Computed properties of FrMnBr3 (P63/mmc)

The starting structure is a guess, made by putting other elements into another crystal's structure, with its cell estimated from like compounds, by learned potentials and a fit to DFT's volumes.

Structure relaxed by HSE06 in a DFT program. Also run on that structure: r2SCAN+rVV10. Relaxed separately: r2SCAN.

Computing times, on virtual CPUs of a shared AMD EPYC server
Method | k-points | One run
HSE06 | 4×4×4 | 54 s on 8 CPUs
r2SCAN | 4×4×4 | 72 s on 2 CPUs
r2SCAN+rVV10 | 4×4×4 | 29 s on 2 CPUs
HSE12s | 3×3×3 | 60 s on 4 CPUs
One run is the wall time to compute the 10-atom cell from scratch, at fixed geometry with those k-points, plus any analysis of its bands, orbitals and charges, which differs between methods. Semilocal runs correct the energies, forces and stresses of HSE12s for a coarse k-mesh, and a single run's time leaves them out.

The formation energy's elemental references include the Br2 molecule and antiferromagnetic fcc Mn. Bulk FrMnBr3 was computed with parallel spins. At its relaxed geometry under PBEsol, the lower of two antiparallel starts ends about 65 meV per magnetic atom lower, so the moment, gap and stability given are not the ground state's.

The crystal is hexagonal (P63/mmc). Its primitive cell in fractional coordinates:
a, b, c = 7.863, 7.863, 6.621 Å; α, β, γ = 90°, 90°, 120°
Mn 0 0 0
Mn 0 0 0.5
Br 0.8432 0.6864 0.25
Br 0.1568 0.3136 0.75
Br 0.1568 0.8432 0.75
Br 0.8432 0.1568 0.25
Br 0.3136 0.1568 0.25
Br 0.6864 0.8432 0.75
Fr 0.3333 0.6667 0.25
Fr 0.6667 0.3333 0.75

At 0 K, PBEsol in a DFT program finds no imaginary vibration at the zone centre.

Band gap (eV): HSE06 gives 3.93, r2SCAN gives 2.33, r2SCAN+rVV10 gives 2.42
Formation energy (eV/atom): HSE06 gives −1.640, r2SCAN gives −1.717
Spin moment per atom (μB): HSE06 gives 1.00, r2SCAN gives 1.00, r2SCAN+rVV10 gives 1.00
Volume per atom (Å³): HSE06 gives 35.45, r2SCAN gives 34.26

PBEsol in a DFT program disagrees on the band gap, giving 0.90 eV.